Relaxed crystal structures

RbPaN2 (R-3m), relaxed in r2SCAN:
{"group": "R-3m", "cell": {"a": 3.608, "c": 20.133}, "sites": [["Rb", "3a", 0, 0, 0], ["Pa", "3b", 0, 0, 0.5], ["N", "6c", 0, 0, 0.2176]]}

Mg2NF (R-3m), relaxed in r2SCAN:
{"group": "R-3m", "cell": {"a": 3.156, "c": 15.281}, "sites": [["F", "3a", 0, 0, 0], ["N", "3b", 0, 0, 0.5], ["Mg", "6c", 0, 0, 0.2332]]}

CuNbN2 (R-3m), relaxed in SCAN:
{"group": "R-3m", "cell": {"a": 3.141, "c": 17.325}, "sites": [["Cu", "3a", 0, 0, 0], ["Nb", "3b", 0, 0, 0.5], ["N", "6c", 0, 0, 0.1057]]}

Be2NH (R-3m), relaxed in SCAN:
{"group": "R-3m", "cell": {"a": 2.718, "c": 13.039}, "sites": [["H", "3a", 0, 0, 0], ["N", "3b", 0, 0, 0.5], ["Be", "6c", 0, 0, 0.1096]]}

MnTiN2 (P2/c), relaxed in SCAN:
{"group": "P2/c", "cell": {"a": 5.307, "b": 3.025, "c": 5.256, "beta": 108.94}, "sites": [["Mn", "2e", 0, 0.211, 0.25], ["Ti", "2f", 0.5, 0.7159, 0.25], ["N", "4g", 0.2731, 0.265, 0.0075]]}

ZnZrN2 (R-3m), relaxed in r2SCANh:
{"group": "R-3m", "cell": {"a": 3.23, "c": 14.973}, "sites": [["Zn", "3a", 0, 0, 0], ["Zr", "3b", 0, 0, 0.5], ["N", "6c", 0, 0, 0.2458]]}

LiNbN2 (R-3m), relaxed in SCAN:
{"group": "R-3m", "cell": {"a": 3.083, "c": 15.087}, "sites": [["Li", "3a", 0, 0, 0], ["Nb", "3b", 0, 0, 0.5], ["N", "6c", 0, 0, 0.2398]]}
